Relaxed structures: F-43m AlP(110) on Fd-3m Ge(110)

1 cell of AlP(110) on 1 of Ge(110), with [1-10] along [1-10]; the film is strained by +3.6% and +3.6% in the plane and −1.7% along its normal. The learned potential PET-MAD placed the film on the substrate, for up to three pairs of terminations. DFT then relaxed up to 6 Å on each side of the interface, with the rest of the substrate held and the rest of the film rigid, and the same atoms of each slab alone.

The strained slab of F-43m AlP(110) alone (10 Al and 10 P atoms), relaxed in r2SCAN+rVV10:
20
Lattice="4.0008 0 0 0 5.658 0 0 0 30.72" pbc="T T F"
P 3.988 1.732 6.705
Al 1.986 0.651 7.279
Al 3.989 3.082 8.65
P 1.987 4.451 8.712
Al 1.986 0.258 10.633
P 3.987 1.649 10.603
Al 3.982 3.074 12.51
P 1.982 4.455 12.512
Al 1.981 0.245 14.409
P 3.982 1.626 14.411
Al 3.982 3.074 16.308
P 1.982 4.455 16.31
Al 1.981 0.245 18.207
P 3.982 1.626 18.209
Al 3.985 3.085 20.087
P 1.985 4.476 20.116
P 3.989 1.617 22.006
Al 1.99 0.25 22.07
Al 3.987 3.475 23.441
P 1.988 4.553 24.015
